Relaxed surfaces of CuZnGa4 (I4/mcm)

Miller indices refer to the conventional cell with roughly a = 6.3 Å, c = 10.1 Å. A slab's termination, or an adsorbate's site, needn't be the most stable one. Unless it was free, the lattice is the bulk crystal's, which may come from another functional.

A (110) slab (6 Cu, 24 Ga and 6 Zn atoms), relaxed in r2SCAN with the first 12 atoms held:
36
Lattice="6.6187 0 0 -0.7548 6.5755 0 0 0 26.0252" pbc="T T F"
Ga 5.017 0.259 11.475
Ga 4.533 3.029 11.475
Ga 2.492 4.849 11.475
Ga -0.315 5.014 11.475
Ga 2.487 0.734 12.805
Ga 0.445 2.554 12.805
Zn 0 0 13.678
Cu 4.775 1.644 13.678
Zn 2.932 3.288 13.678
Cu 1.089 4.932 13.678
Ga 5.419 4.021 14.55
Ga 3.377 5.842 14.55
Ga 6.091 1.606 6.987
Ga 3.459 1.682 6.987
Ga 1.277 3.629 6.987
Ga 0.9 6.235 6.987
Ga 5.446 3.997 8.397
Ga 3.35 5.867 8.397
Zn 0.018 0.02 9.139
Zn 2.914 3.267 9.139
Cu 4.775 1.644 9.391
Cu 1.089 4.932 9.391
Ga 2.459 0.758 10.109
Ga 0.473 2.529 10.109
Ga 6.2 1.573 15.803
Ga 3.351 1.715 15.803
Ga 1.322 3.525 15.803
Ga 0.855 6.338 15.803
Ga 5.358 4.075 17.288
Ga 3.438 5.788 17.288
Cu 4.775 1.644 17.906
Cu 1.089 4.932 17.906
Zn 0.009 0.01 18.028
Zn 2.923 3.278 18.028
Ga 2.493 0.728 18.612
Ga 0.439 2.56 18.612

A (110) slab (6 Cu, 24 Ga and 6 Zn atoms), relaxed in r2SCAN:
36
Lattice="6.6187 0 0 -0.7548 6.5755 0 0 0 27.3555" pbc="T T F"
Ga 2.442 0.783 7.545
Ga 0.49 2.505 7.545
Ga 5.378 4.058 8.443
Ga 3.418 5.805 8.443
Zn 0.072 0.078 9.037
Zn 2.86 3.21 9.037
Cu 4.775 1.644 9.29
Cu 1.089 4.932 9.294
Ga 2.512 0.71 10.318
Ga 0.42 2.578 10.318
Ga 5.077 0.25 11.423
Ga 4.474 3.037 11.423
Ga 2.51 4.796 11.425
Ga -0.333 5.067 11.425
Ga 2.485 0.735 12.886
Ga 0.447 2.552 12.886
Zn 0 0 13.678
Cu 4.775 1.644 13.678
Zn 2.932 3.288 13.678
Cu 1.089 4.932 13.678
Ga 5.417 4.023 14.469
Ga 3.379 5.84 14.469
Ga 6.194 1.503 15.932
Ga 3.357 1.785 15.932
Ga 1.385 3.535 15.93
Ga 0.792 6.328 15.93
Ga 5.445 3.999 17.038
Ga 3.351 5.864 17.038
Cu 4.775 1.644 18.065
Cu 1.089 4.932 18.062
Zn 3.001 3.368 18.318
Zn 5.795 6.496 18.318
Ga 2.446 0.77 18.913
Ga 0.486 2.518 18.913
Ga 5.365 4.06 19.81
Ga 3.431 5.803 19.81

A (211) slab (16 Cu, 64 Ga and 16 Zn atoms), relaxed in r2SCAN:
96
Lattice="11.0194 0 0 2.6153 12.9764 0 0 0 24.8659" pbc="T T F"
Ga 9.828 1.717 7.521
Ga 7.412 0.579 7.815
Cu 4.976 0.327 7.999
Ga 7.47 9.004 8.035
Zn 5.01 9.184 7.969
Ga 2.768 10.196 8.036
Ga 6.07 11.46 8.054
Ga 4.499 4.878 8.231
Ga 1.904 5.646 8.236
Ga 8.595 6.686 8.165
Cu 6.096 6.906 8.195
Ga 12.148 8.212 8.231
Ga 1.206 3.164 8.287
Zn 8.783 11.182 8.264
Ga 3.03 12.78 8.372
Zn 7.075 4.638 8.515
Ga 11.301 10.959 8.576
Ga 9.785 4.297 8.656
Ga 2.76 1.054 8.833
Ga 5.562 2.52 8.765
Cu 9.708 8.924 9.038
Ga 3.831 7.282 9.186
Cu 8.114 2.554 9.319
Zn 10.606 6.721 9.748
Zn 9.232 0.397 9.88
Ga 4.66 11.351 10.324
Cu 13.055 11.246 10.424
Ga 7.673 12.706 10.401
Cu 11.694 4.681 10.509
Ga 6.278 6.313 10.586
Ga 3.231 4.865 10.657
Zn 3.112 9.123 10.941
Ga 11.485 9.239 10.869
Zn 1.796 2.572 10.994
Ga 10.106 2.713 10.953
Ga 8.858 10.407 10.988
Ga 8.4 7.722 11.056
Ga 6.984 1.278 11.156
Ga 7.458 4.031 11.229
Ga 5.807 9.029 11.238
Ga 4.495 2.552 11.26
Ga 0.355 0.354 11.508
Cu 2.925 0.501 11.616
Ga 1.556 6.872 11.618
Cu 4.125 7.056 11.835
Ga 10.89 11.922 11.823
Ga 9.602 5.431 11.898
Zn 6.647 11.395 12.371
Zn 5.227 4.927 12.494
Ga 0.984 4.401 13.043
Cu 7.749 9.266 13.031
Ga 2.272 10.891 12.968
Cu 6.334 2.844 13.25
Ga 10.318 9.45 13.248
Ga 8.903 2.992 13.357
Ga 4.763 0.794 13.605
Ga 6.066 7.294 13.628
Ga 4.416 12.291 13.637
Ga 2.275 2.068 13.71
Ga 3.473 8.6 13.81
Ga 10.172 0.632 13.913
Zn 7.463 0.774 13.872
Ga 3.015 5.915 13.878
Zn 8.762 7.199 13.925
Ga 11.408 7.083 13.996
Ga 8.643 11.458 14.209
Ga 5.595 10.009 14.28
Cu 9.838 5.076 14.442
Cu 11.2 11.641 14.357
Ga 4.201 3.616 14.465
Ga 7.214 4.971 14.542
Zn 11.046 2.948 14.986
Zn 12.287 9.601 15.118
Cu 1.145 0.792 15.547
Ga 8.043 9.04 15.68
Cu 2.165 7.398 15.828
Ga 6.499 2.291 16.033
Ga 3.696 0.826 16.101
Ga 13.108 12.025 16.21
Ga 11.593 5.363 16.29
Zn 4.799 11.684 16.351
Ga 8.844 3.542 16.493
Ga 8.053 0.181 16.579
Zn 3.09 5.14 16.601
Ga 10.745 8.11 16.635
Ga 9.97 10.677 16.63
Ga 7.375 11.444 16.635
Cu 5.778 9.416 16.67
Ga 3.279 9.636 16.701
Ga 5.804 4.863 16.812
Ga 9.105 6.127 16.83
Ga 4.404 7.318 16.831
Cu 4.282 3.019 16.867
Zn 6.863 7.139 16.897
Ga 1.846 2.766 17.051
Ga 10.45 1.628 17.345

A (100) slab (8 Cu, 32 Ga and 8 Zn atoms), relaxed in r2SCAN:
48
Lattice="6.2298 0 0 0 9.8795 0 0 0 25.366" pbc="T T F"
Ga 2.126 1.552 7.022
Ga 4.104 3.388 7.022
Ga 4.104 6.491 7.022
Ga 2.126 8.328 7.022
Zn 0.121 0 7.986
Zn 6.109 4.94 7.986
Cu 0 2.47 8.126
Cu 0 7.41 8.126
Ga 4.105 1.327 8.879
Ga 2.125 3.613 8.879
Ga 2.125 6.266 8.879
Ga 4.105 8.553 8.879
Ga 1.002 1.357 10.209
Ga 5.228 3.583 10.209
Ga 5.228 6.297 10.209
Ga 1.002 8.522 10.209
Zn 3.213 0 11.048
Zn 3.017 4.94 11.048
Cu 3.115 2.47 11.158
Cu 3.115 7.41 11.158
Ga 5.304 1.369 12.051
Ga 0.926 3.571 12.051
Ga 0.926 6.308 12.051
Ga 5.304 8.511 12.051
Ga 2.189 1.369 13.315
Ga 4.041 3.571 13.315
Ga 4.041 6.308 13.315
Ga 2.189 8.511 13.315
Cu 0 2.47 14.208
Cu 0 7.41 14.208
Zn 0.098 0 14.318
Zn 6.132 4.94 14.318
Ga 4.117 1.357 15.157
Ga 2.113 3.583 15.157
Ga 2.113 6.297 15.157
Ga 4.117 8.522 15.157
Ga 0.99 1.327 16.487
Ga 5.24 3.613 16.487
Ga 5.24 6.266 16.487
Ga 0.99 8.553 16.487
Cu 3.115 2.47 17.24
Cu 3.115 7.41 17.24
Zn 3.236 0 17.38
Zn 2.994 4.94 17.38
Ga 5.241 1.552 18.344
Ga 0.989 3.388 18.344
Ga 0.989 6.491 18.344
Ga 5.241 8.328 18.344

A (101) slab (4 Cu, 16 Ga and 4 Zn atoms), relaxed in r2SCAN with the first 12 atoms held:
24
Lattice="6.2298 0 0 -3.1149 5.8399 0 0 0 23.6357" pbc="T T F"
Ga 2.174 1.658 9.705
Zn 0 0 9.771
Ga 0.941 4.181 9.837
Ga 4.056 3.523 10.881
Cu 0 2.089 11.088
Ga 4.056 0.655 11.296
Ga -2.174 5.837 12.34
Zn 0 4.178 12.406
Ga 2.174 2.52 12.472
Ga -0.941 1.862 13.516
Cu 3.115 0.428 13.723
Ga 2.174 4.833 13.931
Ga 1.2 2.915 7.042
Zn 3.166 1.452 7.231
Ga 1.667 5.414 7.431
Ga -0.997 5.139 8.224
Ga -0.875 2.273 8.403
Cu 3.247 3.698 8.497
Ga -0.852 4.148 15.093
Ga 1.085 0.809 15.278
Zn 3.479 2.269 15.431
Cu 3.217 4.598 16.107
Ga 1.216 3.203 16.203
Ga 4.242 0.031 16.317
